Relaxed structures: P6/mmm TaB2(10-11) on Fm-3m CaF2(110)

6 cells of TaB2(10-11) on 4 of CaF2(110), with [1-210] along [1-1-1]; the film is strained by +4.2% and +1.7% in the plane and −0.7% along its normal. The learned potential PET-MAD placed the film on the substrate, for up to three pairs of terminations. DFT then relaxed up to 6 Å on each side of the interface, with the rest of the substrate held and the rest of the film rigid, and the same atoms of each slab alone.

The strained slab of P6/mmm TaB2(10-11) alone (72 B and 36 Ta atoms), relaxed in r2SCAN+rVV10:
108
Lattice="7.6747 5.4269 0 -7.6747 5.4269 0 0 0 24" pbc="T T F"
B -2.654 3.197 6.556
B -0.095 5.007 6.556
B -6.491 5.911 6.556
B 2.463 6.816 6.556
B -3.933 7.72 6.556
B -1.374 9.529 6.556
B 2.094 1.914 6.894
B 4.652 3.723 6.894
B -1.743 4.628 6.894
B 7.211 5.532 6.894
B 0.815 6.437 6.894
B 3.373 8.246 6.894
Ta -0.289 2.572 6.968
Ta 2.269 4.381 6.968
Ta -4.127 5.286 6.968
Ta 4.827 6.19 6.968
Ta -1.569 7.095 6.968
Ta 0.99 8.904 6.968
B -1.129 1.043 8.574
B 1.429 2.852 8.574
B -4.967 3.757 8.574
B 3.987 4.661 8.574
B -2.408 5.566 8.574
B 0.15 7.375 8.574
Ta -2.59 3.11 8.945
Ta -0.031 4.919 8.945
Ta -6.427 5.824 8.945
Ta 2.527 6.728 8.945
Ta -3.869 7.632 8.945
Ta -1.311 9.441 8.945
B -0.202 2.445 9.248
B 2.357 4.254 9.248
B -4.039 5.158 9.248
B 4.915 6.063 9.248
B -1.481 6.967 9.248
B 1.078 8.776 9.248
B -0.875 3.41 10.636
B 1.683 5.22 10.636
B -4.713 6.124 10.636
B 4.241 7.029 10.636
B -2.155 7.933 10.636
B 0.404 9.742 10.636
Ta -1.061 0.942 10.985
Ta 1.497 2.751 10.985
Ta -4.899 3.656 10.985
Ta 4.055 4.56 10.985
Ta -2.341 5.465 10.985
Ta 0.218 7.274 10.985
B -2.493 2.987 11.315
B 0.065 4.796 11.315
B -6.33 5.7 11.315
B 2.624 6.605 11.315
B -3.772 7.509 11.315
B -1.214 9.318 11.315
B 0.671 1.225 12.688
B 3.23 3.033 12.688
B -3.166 3.938 12.688
B 5.788 4.843 12.688
B -0.608 5.747 12.688
B 1.951 7.556 12.688
Ta -0.768 3.262 13.035
Ta 1.79 5.071 13.035
Ta -4.605 5.975 13.035
Ta 4.349 6.88 13.035
Ta -2.047 7.784 13.035
Ta 0.511 9.593 13.035
B -0.94 0.789 13.375
B 1.619 2.598 13.375
B -4.777 3.503 13.375
B 4.177 4.407 13.375
B -2.219 5.312 13.375
B 0.34 7.121 13.375
B -1.625 1.758 14.754
B 0.933 3.567 14.754
B -5.462 4.472 14.754
B 3.492 5.376 14.754
B -2.904 6.28 14.754
B -0.346 8.089 14.754
Ta 0.77 1.085 15.071
Ta 3.328 2.894 15.071
Ta -3.067 3.798 15.071
Ta 5.887 4.703 15.071
Ta -0.509 5.607 15.071
Ta 2.049 7.416 15.071
B -0.697 3.161 15.435
B 1.861 4.97 15.435
B -4.535 5.874 15.435
B 4.419 6.779 15.435
B -1.976 7.683 15.435
B 0.582 9.492 15.435
Ta -1.538 1.638 17.055
Ta 1.02 3.447 17.055
B -1.367 4.109 17.114
Ta -5.376 4.351 17.055
Ta 3.578 5.255 17.055
B 1.191 5.917 17.114
Ta -2.818 6.16 17.055
B -5.205 6.822 17.114
B 3.749 7.726 17.114
Ta -0.259 7.969 17.055
B -2.646 8.631 17.114
B -0.088 10.44 17.114
B 0.805 1.037 17.437
B 3.364 2.846 17.437
B -3.032 3.75 17.437
B 5.922 4.654 17.437
B -0.474 5.559 17.437
B 2.084 7.368 17.437
